Relaxed point defects in TiSi8N16Ge3 (Pm)

Each is one defect in a periodic cell, named by the atoms that it adds and removes. Nearby atoms may have rearranged, and its site needn't be the most stable one. Unless it was free, the lattice is the bulk crystal's, which may come from another functional.

N in place of one Ti atom (Ge12N65Si32Ti3, charge +1), loosely relaxed in r2SCAN:
112
Lattice="3.9092 5.9334 -6.6983 3.9092 -5.9334 -6.6983 -11.77 0 -6.7018" pbc="T T T"
Si -3.666 0 -17.305
N -3.869 0.003 -15.669
N 3.93 0.001 -15.579
N -1.04 0 -15.475
Ti -5.56 -2.827 -15.056
N -6.768 -1.168 -15.077
N -6.767 1.165 -15.079
Ti -5.559 2.826 -15.055
Si 2.341 -0.001 -14.901
Si -2.47 -2.97 -14.558
Si -2.572 0.001 -14.636
Si 5.338 0 -14.585
Si -2.47 2.971 -14.558
N -6.44 -0.001 -14.509
N -2.521 -1.483 -13.657
N -2.52 1.484 -13.657
N -5.68 0 -13.361
N -5.401 -2.996 -13.172
N 2.558 -0.001 -13.164
N -5.401 2.993 -13.172
Si -5.406 -1.54 -12.272
Si -5.406 1.538 -12.271
Si -5.368 -4.469 -12.209
Si 2.522 -1.487 -12.24
Si 2.522 1.484 -12.24
Si -5.368 4.466 -12.209
Si -2.343 -4.45 -11.902
Si -2.348 -1.474 -11.945
Si -2.347 1.474 -11.944
Si -2.343 4.449 -11.902
Ge 5.587 -1.468 -11.825
Ge 5.587 1.468 -11.825
N -1.557 -2.952 -11.439
N -1.549 -0.001 -11.448
N 6.538 0 -11.377
N -1.557 2.952 -11.438
N -6.803 -1.48 -11.254
N 1.081 -1.482 -11.293
N -3.98 -1.428 -11.317
N -3.98 1.424 -11.317
N -6.803 1.478 -11.254
N 1.081 1.481 -11.293
N -6.78 -4.441 -11.207
N -3.936 -4.438 -11.236
N -6.78 4.441 -11.207
N -3.936 4.434 -11.236
N 3.867 -1.475 -11.104
N 3.867 1.473 -11.104
Si -7.542 -2.978 -10.674
Ge 0.166 -2.96 -10.734
Si -7.561 -0.001 -10.676
Ge 0.171 -0.001 -10.725
Si -7.542 2.978 -10.674
Ge 0.166 2.96 -10.734
Ge -4.089 -4.462 -9.384
Ge -4.109 -1.484 -9.44
Si 3.494 -1.422 -9.429
Si 3.495 1.421 -9.43
Ge -4.109 1.482 -9.44
Ge -4.089 4.461 -9.383
N -7.695 -2.91 -8.968
N -7.701 0.001 -8.973
N 2.636 0 -8.994
N -7.694 2.912 -8.968
N 0.006 -2.951 -8.887
N 2.811 -2.937 -8.924
N -0.046 0.001 -8.88
N 2.812 2.936 -8.925
N 0.006 2.952 -8.887
N -4.962 -2.964 -8.834
N -10.472 -1.58 -8.809
N -4.972 -0.001 -8.845
N -10.472 1.577 -8.809
N -4.962 2.964 -8.833
N -2.373 -4.456 -8.662
N -2.41 -1.493 -8.685
N -2.41 1.492 -8.684
N -2.373 4.455 -8.662
Ti -9.505 -0.001 -8.342
Si -1.589 -2.968 -8.217
Si -1.633 -0.001 -8.224
Si -1.589 2.967 -8.217
Si 1.403 -2.957 -7.881
Si -6.386 0 -7.86
Si 1.326 0 -7.851
Si 1.403 2.957 -7.881
N 1.467 -4.438 -6.967
N 1.467 4.439 -6.967
N -6.392 -1.479 -6.931
N 1.467 -1.483 -6.936
N -6.392 1.48 -6.931
N 1.467 1.485 -6.936
N -1.38 -2.971 -6.482
N -1.41 -0.001 -6.494
N -1.379 2.968 -6.482
N -9.31 -0.002 -6.438
Si -1.419 -1.484 -5.562
Si -1.419 1.481 -5.562
Ge 1.637 -1.492 -5.079
Ge 1.637 1.492 -5.079
N -5.455 0 -4.728
N -2.851 -1.488 -4.607
N -2.851 1.487 -4.607
N 2.548 -2.986 -4.477
N -0.095 -1.485 -4.451
N 2.565 0 -4.541
N -0.095 1.482 -4.451
N 2.547 2.985 -4.476
Ge -3.736 -0.001 -4.027
Si -0.311 -1.502 -2.742
Si -0.311 1.5 -2.742
N -1.079 0 -2.224

N in place of one Ti atom (Ge12N65Si32Ti3, charge -1), loosely relaxed in r2SCAN:
112
Lattice="3.9092 5.9334 -6.6983 3.9092 -5.9334 -6.6983 -11.77 0 -6.7018" pbc="T T T"
Si -3.652 0 -17.293
N -3.758 0.002 -15.676
N -3.856 -2.947 -15.6
N -3.857 2.949 -15.6
N -0.997 0 -15.323
N -6.224 -0.002 -15.212
Si 2.338 0 -14.974
Ti -5.618 -2.74 -14.941
Ti -5.618 2.738 -14.941
Si 5.361 0 -14.637
Si -2.535 -2.946 -14.492
Si -2.589 0 -14.54
Si -2.536 2.947 -14.491
N -2.546 -1.483 -13.565
N -2.546 1.484 -13.565
N 2.519 -0.001 -13.247
N -5.43 -2.935 -13.072
N -5.43 2.932 -13.072
N -5.441 -0.002 -12.945
Si 2.496 -1.483 -12.332
Si 2.497 1.481 -12.332
Si -5.39 -4.436 -12.171
Si -5.39 4.434 -12.171
Si -5.383 -1.421 -12.139
Si -5.383 1.419 -12.139
Si -2.374 -4.449 -11.856
Si -2.379 -1.482 -11.854
Ge 5.592 -1.472 -11.86
Si -2.378 1.482 -11.854
Ge 5.592 1.472 -11.86
Si -2.374 4.448 -11.856
N -1.549 -2.97 -11.415
N 1.068 -1.481 -11.36
N -1.558 -0.001 -11.402
N 6.535 0 -11.383
N 1.068 1.48 -11.36
N -1.549 2.97 -11.415
N -3.961 -4.457 -11.181
N -6.792 -4.437 -11.169
N 3.829 -1.476 -11.237
N 3.829 1.472 -11.237
N -6.792 4.437 -11.169
N -3.96 4.453 -11.181
N -6.788 -1.508 -11.076
N -3.943 -1.527 -11.149
N -6.789 1.507 -11.077
N -3.943 1.523 -11.149
Ge 0.181 -2.968 -10.768
Ge 0.181 2.967 -10.767
Ge 0.172 0 -10.75
Si -7.563 -2.984 -10.613
Si -7.545 0 -10.621
Si -7.562 2.984 -10.613
Si 3.446 -1.435 -9.575
Si 3.447 1.432 -9.574
Ge -4.126 -4.462 -9.33
Ge -4.131 -1.493 -9.331
Ge -4.131 1.492 -9.332
Ge -4.125 4.462 -9.331
N 2.603 -0.001 -9.107
N 2.782 -2.944 -9.015
N 2.783 2.941 -9.015
N 0.019 -2.948 -8.921
N -7.754 0.001 -8.912
N -0.037 0.001 -8.905
N 0.019 2.949 -8.921
N -10.484 -1.603 -8.764
N 5.001 -1.163 -8.808
N 5.002 1.161 -8.807
N -10.483 1.602 -8.765
N -2.361 -4.441 -8.704
N -4.982 -2.977 -8.71
N -2.398 -1.485 -8.653
N -4.975 0 -8.708
N -2.398 1.484 -8.654
N -4.981 2.977 -8.71
N -2.36 4.441 -8.704
Si -1.576 -2.96 -8.255
Ti -9.553 -0.001 -8.278
Si -1.576 2.959 -8.256
Si -1.614 0 -8.229
Si 1.423 -2.957 -7.925
Si 1.356 0 -7.908
Si 1.423 2.957 -7.924
Si -6.444 0 -7.803
N 1.496 -4.443 -7.018
N 1.49 -1.479 -6.985
N 1.491 1.479 -6.986
N 1.497 4.443 -7.017
N -6.462 -1.486 -6.881
N -6.463 1.487 -6.881
N -1.377 -2.962 -6.527
N -1.365 -0.001 -6.505
N -1.377 2.96 -6.528
N -9.34 -0.001 -6.38
Si -1.383 -1.486 -5.586
Si -1.382 1.484 -5.587
Ge 1.682 -1.488 -5.121
Ge 1.682 1.488 -5.121
N -2.829 -1.486 -4.651
N -5.458 0 -4.721
N -2.829 1.484 -4.651
N 2.578 -2.984 -4.566
N 2.6 0 -4.579
N 2.578 2.984 -4.565
N -0.057 -1.492 -4.481
N -0.056 1.489 -4.482
Ge -3.72 0 -4.069
Si -0.277 -1.51 -2.768
Si -0.276 1.508 -2.768
N -1.071 -0.001 -2.289
N -3.876 0.001 -2.226

N in place of one Ti atom (Ge12N65Si32Ti3, charge -3), loosely relaxed in r2SCAN:
112
Lattice="3.9092 5.9334 -6.6983 3.9092 -5.9334 -6.6983 -11.77 0 -6.7018" pbc="T T T"
Si -3.76 0.018 -17.158
N -1.105 -0.007 -15.407
N -3.958 0.054 -15.393
Ti -5.7 -2.898 -14.977
Si 2.309 -0.022 -14.994
Ti -5.576 2.537 -14.991
Si 5.337 0.017 -14.585
Si -2.562 -2.974 -14.504
N -5.106 0.558 -14.535
Si -2.553 2.975 -14.517
Si -2.537 0.012 -14.437
N -2.527 -1.499 -13.555
N -2.506 1.513 -13.544
N 2.406 -0.041 -13.283
N -5.16 0.073 -13.138
N -5.465 -2.99 -13.032
N -5.508 2.975 -13.004
Si 2.377 1.463 -12.417
Si -5.363 -1.464 -12.255
Si 2.496 -1.487 -12.306
Si -5.43 -4.461 -12.127
Si -5.336 1.517 -12.137
Si -5.463 4.45 -12.124
Si -2.384 -4.455 -11.847
Si -2.377 -1.493 -11.838
Ge 5.579 -1.468 -11.818
Si -2.367 1.498 -11.825
Si -2.404 4.454 -11.847
Ge 5.5 1.512 -11.567
N -1.564 -2.977 -11.393
N 1.038 -1.49 -11.372
N -1.578 -0.005 -11.401
N 6.548 -0.001 -11.373
N 3.648 1.413 -11.355
N 0.951 1.481 -11.444
N -1.577 2.99 -11.385
N -3.97 -4.456 -11.17
N -3.969 -1.479 -11.191
N 3.819 -1.492 -11.217
N -6.733 -1.431 -11.158
N -3.992 4.46 -11.172
N -6.751 1.472 -11.106
N -3.937 1.513 -11.117
N -6.772 -4.471 -11.017
N -6.795 4.49 -10.984
Ge 0.162 -0.01 -10.761
Ge 0.168 2.974 -10.754
Ge 0.189 -2.977 -10.742
Si -7.541 -2.934 -10.673
Si -7.556 0.007 -10.618
Si -7.565 2.964 -10.597
Si 3.52 1.487 -9.645
N 5.166 1.732 -9.552
Si 3.604 -1.492 -9.479
Ge -4.144 -1.479 -9.362
Ge -4.155 -4.456 -9.342
Ge -4.123 1.483 -9.295
Ge -4.155 4.442 -9.341
N 2.714 2.945 -9.05
N 2.714 -2.99 -9.047
N -7.736 -2.945 -8.963
N 2.761 0.015 -9.038
N -0.009 -2.976 -8.912
N -7.753 -0.024 -8.928
N 0 0.006 -8.924
N -7.747 2.947 -8.914
N -0.013 2.959 -8.916
N 0.002 5.924 -8.916
N 5.124 -1.533 -8.828
N -2.402 -4.46 -8.711
N -4.968 -2.96 -8.698
N -10.535 -1.577 -8.678
N -2.392 -1.474 -8.726
N -4.974 -0.004 -8.688
N -2.384 1.468 -8.657
N -4.967 2.961 -8.664
N -2.398 4.426 -8.73
Si -1.605 -2.964 -8.285
Ti -9.59 -0.079 -8.236
Si -1.58 -0.013 -8.243
Si -1.595 2.958 -8.249
Si 1.417 -3.008 -7.895
Si 1.43 0.001 -7.944
Si 1.411 2.968 -7.927
Si -6.471 -0.004 -7.814
N 1.449 -1.474 -7.024
N 1.46 1.48 -7.001
N 1.463 4.438 -6.992
N 1.451 -4.458 -6.947
N -6.476 -1.482 -6.875
N -6.468 1.475 -6.871
N -1.472 -2.954 -6.568
N -1.384 -0.021 -6.517
N -1.407 2.957 -6.527
N -9.39 -0.007 -6.319
Si -1.381 -1.507 -5.587
Si -1.398 1.472 -5.6
Ge 1.706 -1.487 -5.179
Ge 1.668 1.487 -5.142
N 2.734 -2.938 -4.834
N -2.847 -1.49 -4.666
N -5.476 -0.005 -4.706
N -2.866 1.473 -4.688
N 2.618 0.009 -4.63
N 2.629 2.962 -4.648
N -0.036 -1.531 -4.494
N -0.076 1.468 -4.502
Ge -3.721 -0.01 -4.053
Si -0.279 -1.533 -2.753
Si -0.342 1.465 -2.781
N -1.159 -0.032 -2.329
N 1.211 1.437 -2.087

N in place of one Ti atom (Ge12N65Si32Ti3, charge -5), loosely relaxed in r2SCAN:
112
Lattice="3.9092 5.9334 -6.6983 3.9092 -5.9334 -6.6983 -11.77 0 -6.7018" pbc="T T T"
Si -3.62 -0.049 -17.283
N -5.884 1.284 -16.213
N -3.694 -0.168 -15.67
N -0.948 0 -15.256
Ti -5.665 -2.784 -14.955
Ti -5.669 2.729 -14.98
Si 2.324 -0.009 -14.946
Si -2.564 -2.961 -14.516
Si -2.581 -0.029 -14.527
Si 5.329 0.029 -14.546
Si -2.561 2.95 -14.521
N -2.51 -1.514 -13.55
N -2.532 1.48 -13.573
N 2.479 -0.012 -13.224
N -5.407 -2.956 -13.025
N -5.343 -0.004 -13.024
N -5.347 2.922 -13.037
Si 2.508 -1.486 -12.289
Si 2.506 1.472 -12.308
Si -5.38 -4.444 -12.159
Si -5.362 -1.419 -12.195
Si -5.358 1.41 -12.194
Si -5.363 4.396 -12.176
Si -2.377 1.473 -11.865
Si -2.366 4.442 -11.851
Si -2.364 -4.459 -11.847
Si -2.366 -1.502 -11.848
Ge 5.602 -1.474 -11.811
N 6.709 -0.058 -11.604
N -1.539 -2.987 -11.39
N 1.037 -1.495 -11.376
N -1.558 -0.01 -11.403
N 1.033 1.474 -11.374
Ge 5.643 1.459 -11.422
N -1.549 2.961 -11.411
N -3.939 -4.475 -11.16
N -3.926 -1.532 -11.151
N 3.824 -1.482 -11.206
N 3.759 1.475 -11.177
N -6.737 4.392 -11.16
N -3.937 4.46 -11.158
N -6.735 -4.463 -11.103
N -6.715 -1.468 -11.079
N -6.752 1.474 -11.108
N -3.928 1.496 -11.144
Ge 0.192 -2.977 -10.723
Ge 0.171 -0.011 -10.744
Ge 0.177 2.958 -10.742
Si -7.508 -2.961 -10.63
Si -7.525 -0.005 -10.624
Si -7.534 2.952 -10.623
Si 3.561 -1.492 -9.476
Si 3.347 1.468 -9.511
Ge -4.125 -4.465 -9.318
Ge -4.144 -1.498 -9.346
Ge -4.149 1.481 -9.344
Ge -4.138 4.458 -9.324
N 2.582 -0.051 -9.104
N 2.6 3.005 -9.075
N 2.696 -2.993 -9.027
N -7.708 -2.911 -8.951
N -0.006 -2.954 -8.894
N -7.75 0.004 -8.923
N -0.064 0.006 -8.907
N -7.741 2.914 -8.938
N -0.055 2.934 -8.909
N 0.009 5.918 -8.897
N -10.55 -1.539 -8.775
N 5.07 -1.499 -8.836
N -2.36 -4.45 -8.691
N -4.943 -2.978 -8.663
N -4.974 -0.009 -8.693
N -10.541 1.505 -8.744
N 4.76 1.506 -8.651
N -4.969 2.966 -8.69
N -2.38 4.436 -8.679
N -2.409 -1.488 -8.645
N -2.43 1.471 -8.623
Ti -9.568 -0.024 -8.262
Si -1.591 -2.966 -8.239
Si -1.63 -0.007 -8.217
Si -1.624 2.951 -8.227
Si 1.405 -3.021 -7.862
Si 1.347 -0.028 -7.919
Si 1.345 2.981 -7.906
Si -6.463 -0.008 -7.809
N 1.41 -1.485 -6.991
N 1.434 1.472 -6.998
N 1.402 4.432 -6.98
N 1.409 -4.457 -6.917
N -6.447 -1.486 -6.87
N -6.447 1.475 -6.871
N -1.417 -2.969 -6.514
N -1.389 -0.009 -6.493
N -1.403 2.952 -6.504
N -9.301 -0.02 -6.353
Si -1.381 -1.5 -5.573
Si -1.387 1.475 -5.565
Ge 1.709 -1.508 -5.149
Ge 1.684 1.474 -5.13
N 2.78 -2.927 -4.851
N -2.85 -1.492 -4.658
N -5.445 -0.01 -4.71
N 2.62 -0.006 -4.609
N -2.847 1.472 -4.649
N 2.63 2.948 -4.648
N -0.053 -1.504 -4.48
N -0.063 1.472 -4.471
Ge -3.715 -0.011 -4.029
Si -0.335 -1.505 -2.757
Si -0.322 1.488 -2.74
N -1.157 -0.006 -2.289

N in place of one Ti atom (Ge12N65Si32Ti3, charge -7), loosely relaxed in r2SCAN:
112
Lattice="3.9092 5.9334 -6.6983 3.9092 -5.9334 -6.6983 -11.77 0 -6.7018" pbc="T T T"
N -4.5 0.089 -18.853
Si -3.442 0.014 -17.58
N -4.807 -1.243 -16.403
N -3.912 -0.143 -15.9
N 3.883 0.032 -15.578
N -1.148 -0.003 -15.416
Ti -5.683 -2.572 -14.992
Ti -5.689 2.845 -15.018
Si 2.305 0.007 -14.896
Si -2.751 -0.076 -14.598
Si -2.527 -3.037 -14.501
Si 5.315 0.002 -14.541
Si -2.578 2.934 -14.536
N -2.578 -1.52 -13.595
N -2.602 1.434 -13.633
N 2.486 0.007 -13.176
N -5.306 -2.916 -13.061
N -5.351 2.949 -13.092
N -5.287 0.012 -13.027
Si 2.477 1.505 -12.253
Si -5.274 -4.375 -12.194
Si 2.581 -1.466 -12.201
Si -5.383 -1.412 -12.205
Si -5.431 1.442 -12.2
Si -5.279 4.414 -12.204
Si -2.396 -1.505 -11.872
Si -2.406 1.457 -11.904
Si -2.313 4.433 -11.877
Si -2.305 -4.481 -11.834
Ge 5.654 1.239 -11.79
Ge 5.806 -1.107 -11.484
N -1.534 2.934 -11.472
N -1.526 -2.971 -11.425
N 1.02 -1.47 -11.376
N -1.588 -0.018 -11.427
N 0.954 1.475 -11.412
N -3.87 -4.471 -11.157
N -3.95 1.534 -11.17
N 3.704 1.649 -11.166
N -3.862 4.455 -11.185
N -6.786 -1.457 -11.139
N -3.946 -1.529 -11.149
N 3.798 -1.513 -11.051
N -6.807 1.532 -11.137
N -6.511 4.407 -11.052
N -6.542 -4.348 -11.036
Si -7.533 -2.966 -10.655
Ge 0.202 -2.951 -10.71
Ge 0.149 -0.005 -10.735
Si -7.564 0.054 -10.667
Ge 0.168 2.953 -10.717
Si -7.651 3.171 -10.49
Si 3.526 1.529 -9.484
Ge -4.161 -1.485 -9.35
Si 3.447 -1.451 -9.379
Ge -4.146 1.498 -9.364
Ge -4.175 4.465 -9.364
Ge -4.182 -4.467 -9.344
N 2.557 -2.997 -9.084
N 2.589 0.078 -9.063
N -7.724 -3.024 -8.968
N -7.761 -0.081 -8.951
N 2.681 3.033 -8.981
N -0.088 -2.939 -8.891
N -0.077 0.006 -8.893
N -7.644 2.659 -8.866
N -0.055 2.974 -8.891
N 5.04 1.525 -8.799
N -10.553 1.613 -8.776
N -4.955 -2.968 -8.655
N -10.553 -1.434 -8.747
N -4.994 0.007 -8.728
N -2.422 4.472 -8.655
N -2.438 -4.457 -8.64
N -2.443 -1.464 -8.641
N -2.424 1.493 -8.633
N -4.899 2.973 -8.62
N 4.634 -1.589 -8.259
Ti -9.571 0.105 -8.27
Si -1.658 -2.957 -8.219
Si -1.639 0.01 -8.205
Si -1.628 2.987 -8.2
Si 1.335 -2.985 -7.885
Si 1.352 0.042 -7.898
Si 1.373 3.059 -7.853
Si -6.483 -0.013 -7.835
N 1.354 -4.428 -6.975
N 1.393 -1.468 -6.982
N 1.379 1.52 -6.98
N -6.441 -1.501 -6.896
N 1.353 4.489 -6.946
N -6.377 1.426 -6.838
N -1.472 -2.944 -6.51
N -1.43 0.005 -6.483
N -1.419 2.984 -6.481
N -9.222 0.028 -6.359
Si -1.392 -1.488 -5.552
Si -1.392 1.502 -5.558
Ge 1.676 -1.523 -5.113
Ge 1.665 1.569 -5.122
N -5.4 -0.033 -4.709
N -2.871 1.486 -4.659
N 2.607 3.031 -4.679
N 2.614 -3.02 -4.621
N -2.851 -1.494 -4.622
N 2.573 0.021 -4.627
N -0.078 -1.444 -4.458
N -0.089 1.488 -4.463
Ge -3.691 -0.002 -3.989
Si -0.346 -1.454 -2.729
Si -0.353 1.543 -2.74
N -1.183 0.036 -2.301

N in place of one Ti atom (Ge12N65Si32Ti3, charge +2, atomic moments summing to 0.7 μB), loosely relaxed in r2SCAN:
112
Lattice="3.9092 5.9334 -6.6983 3.9092 -5.9334 -6.6983 -11.77 0 -6.7018" pbc="T T T"
Si -3.653 0 -17.397
N -3.798 0.002 -15.672
N 3.929 0.001 -15.583
N -1.011 0 -15.487
N -6.75 -1.165 -15.085
N -6.749 1.163 -15.086
Ti -5.605 -2.843 -15.037
Ti -5.604 2.842 -15.036
Si 2.345 0 -14.902
Si -2.468 -2.965 -14.561
Si -2.461 0.001 -14.573
Si 5.333 0 -14.589
Si -2.467 2.966 -14.561
N -6.414 -0.001 -14.516
N -2.512 -1.481 -13.649
N -2.51 1.483 -13.648
N -5.672 -0.001 -13.353
N -5.416 -2.994 -13.162
N 2.556 -0.001 -13.167
N -5.415 2.992 -13.161
Si -5.41 -1.538 -12.257
Si -5.409 1.536 -12.256
Si -5.357 -4.47 -12.211
Si 2.516 -1.487 -12.244
Si 2.516 1.485 -12.244
Si -5.357 4.468 -12.211
Si -2.337 -4.448 -11.909
Si -2.347 -1.474 -11.924
Si -2.347 1.473 -11.924
Si -2.337 4.448 -11.909
Ge 5.573 -1.474 -11.828
Ge 5.573 1.473 -11.829
N -1.554 -2.953 -11.444
N -1.548 0 -11.441
N -1.554 2.953 -11.443
N 1.082 -1.482 -11.29
N -3.982 -1.429 -11.311
N 6.518 -0.001 -11.34
N -3.982 1.426 -11.311
N 1.082 1.48 -11.29
N -6.78 -4.442 -11.206
N -3.932 -4.438 -11.241
N -6.808 -1.482 -11.238
N -6.809 1.48 -11.238
N -6.78 4.441 -11.206
N -3.932 4.435 -11.241
N 3.863 -1.473 -11.107
N 3.863 1.47 -11.107
Si -7.558 -2.977 -10.678
Ge 0.171 -2.961 -10.732
Si -7.574 -0.001 -10.673
Ge 0.176 0 -10.72
Si -7.558 2.977 -10.678
Ge 0.171 2.96 -10.732
Ge -4.067 -4.45 -9.392
Ge -4.108 -1.481 -9.432
Si 3.487 -1.422 -9.437
Si 3.488 1.42 -9.437
Ge -4.108 1.48 -9.431
Ge -4.067 4.45 -9.391
N -7.712 -3.027 -8.963
N -7.714 0.001 -8.968
N 2.643 0 -8.988
N -7.712 3.028 -8.963
N 0.009 -2.95 -8.887
N 2.816 -2.936 -8.923
N -0.045 0.001 -8.878
N 2.816 2.935 -8.922
N 0.01 2.952 -8.887
N -4.971 -2.967 -8.846
N -10.486 -1.571 -8.805
N -4.976 0 -8.841
N -10.486 1.569 -8.806
N -4.971 2.967 -8.845
N -2.365 -4.454 -8.666
N -2.409 -1.493 -8.688
N -2.409 1.493 -8.688
N -2.365 4.453 -8.666
Ti -9.519 -0.001 -8.342
Si -1.583 -2.966 -8.217
Si -1.632 0 -8.225
Si -1.583 2.965 -8.217
Si 1.404 -2.956 -7.88
Si -6.389 0 -7.863
Si 1.325 0 -7.85
Si 1.405 2.956 -7.88
N 1.474 -4.441 -6.967
N 1.474 4.442 -6.967
N -6.408 -1.485 -6.942
N 1.471 -1.483 -6.937
N -6.409 1.486 -6.942
N 1.471 1.484 -6.937
N -1.38 -2.971 -6.484
N -1.412 -0.001 -6.497
N -1.38 2.969 -6.484
N -9.316 -0.002 -6.438
Si -1.423 -1.483 -5.566
Si -1.423 1.481 -5.566
Ge 1.63 -1.491 -5.085
Ge 1.63 1.489 -5.084
N -5.451 0 -4.747
N -2.85 -1.489 -4.606
N -2.85 1.487 -4.606
N 2.54 -2.985 -4.478
N -0.097 -1.487 -4.454
N 2.554 -0.001 -4.53
N -0.097 1.483 -4.455
N 2.54 2.984 -4.478
Ge -3.734 0 -4.031
Si -0.326 -1.499 -2.752
Si -0.326 1.498 -2.752
N -1.087 -0.001 -2.231

N in place of one Ti atom (Ge12N65Si32Ti3, charge -2, atomic moments summing to 0.7 μB), loosely relaxed in r2SCAN:
112
Lattice="3.9092 5.9334 -6.6983 3.9092 -5.9334 -6.6983 -11.77 0 -6.7018" pbc="T T T"
Si -3.755 0.024 -17.189
N 3.906 -0.006 -15.601
N -1.109 -0.015 -15.451
N -3.946 0 -15.376
Ti -5.7 -2.89 -14.997
Si 2.309 -0.019 -14.97
Ti -5.63 2.677 -15.03
Si 5.327 0.014 -14.576
Si -2.546 -2.987 -14.519
N -4.956 0.589 -14.523
Si -2.538 2.969 -14.534
Si -2.482 -0.016 -14.432
N -2.501 -1.515 -13.558
N -2.491 1.498 -13.565
N 2.433 -0.03 -13.255
N -5.207 0.074 -13.211
N -5.456 -2.996 -13.051
N -5.518 2.987 -13.038
Si 2.405 1.472 -12.379
Si -5.349 -1.489 -12.262
Si 2.493 -1.488 -12.293
Si -5.368 1.536 -12.161
Si -5.422 -4.463 -12.14
Si -5.458 4.458 -12.138
Si -2.376 -4.462 -11.857
Si -2.394 4.448 -11.862
Si -2.358 -1.501 -11.838
Ge 5.565 -1.476 -11.808
Si -2.362 1.49 -11.839
Ge 5.505 1.501 -11.618
N -1.563 -2.986 -11.387
N 1.036 -1.493 -11.363
N -1.57 -0.007 -11.405
N 6.535 -0.004 -11.355
N 0.974 1.479 -11.414
N -1.578 2.979 -11.391
N 3.683 1.46 -11.3
N -3.966 -4.459 -11.184
N -3.962 -1.47 -11.212
N 3.814 -1.483 -11.198
N -6.741 -1.429 -11.198
N -3.953 1.489 -11.167
N -3.988 4.447 -11.193
N -6.767 1.475 -11.135
N -6.779 -4.468 -11.038
N -6.8 4.494 -11.002
Ge 0.189 -2.98 -10.728
Si -7.546 -2.934 -10.676
Ge 0.169 -0.01 -10.749
Ge 0.166 2.969 -10.744
Si -7.564 0.007 -10.635
Si -7.572 2.969 -10.605
Si 3.523 1.475 -9.586
Si 3.599 -1.488 -9.461
Ge -4.14 -4.459 -9.354
Ge -4.136 -1.482 -9.374
N 5.175 1.612 -9.386
Ge -4.139 4.432 -9.361
Ge -4.122 1.475 -9.328
N -7.731 -2.952 -8.969
N 2.714 -2.985 -9.029
N 2.744 0.007 -9.023
N 2.726 2.951 -9.021
N -0.012 -2.978 -8.898
N -7.748 -0.022 -8.941
N -0.008 0.002 -8.913
N -7.739 2.954 -8.922
N -0.014 2.961 -8.906
N 5.121 -1.509 -8.8
N -2.405 -4.463 -8.697
N -4.969 -2.966 -8.73
N -10.533 -1.551 -8.741
N -2.395 -1.48 -8.724
N -4.98 -0.008 -8.725
N -2.391 1.471 -8.673
N -4.968 2.954 -8.705
N -2.401 4.432 -8.713
Si -1.607 -2.967 -8.27
Ti -9.58 -0.052 -8.257
Si -1.59 -0.012 -8.242
Si -1.598 2.958 -8.241
Si 1.411 -3.002 -7.884
Si 1.416 -0.001 -7.928
Si 1.406 2.969 -7.912
Si -6.459 -0.01 -7.827
N 1.448 -1.477 -7.007
N 1.455 1.48 -6.99
N 1.459 4.442 -6.978
N 1.452 -4.459 -6.933
N -6.464 -1.49 -6.891
N -6.456 1.467 -6.883
N -1.467 -2.956 -6.552
N -1.401 -0.016 -6.517
N -1.413 2.957 -6.519
N -9.389 -0.004 -6.339
Si -1.401 -1.501 -5.586
Si -1.409 1.472 -5.594
Ge 1.679 -1.481 -5.162
Ge 1.656 1.488 -5.134
N 2.685 -2.937 -4.755
N -2.855 -1.492 -4.652
N -5.476 -0.012 -4.71
N -2.867 1.472 -4.669
N 2.602 0.008 -4.615
N 2.614 2.962 -4.626
N -0.06 -1.513 -4.491
N -0.085 1.472 -4.496
Ge -3.727 -0.011 -4.042
Si -0.313 -1.515 -2.762
Si -0.354 1.473 -2.778
N -1.164 -0.023 -2.312
N 1.208 1.45 -2.092
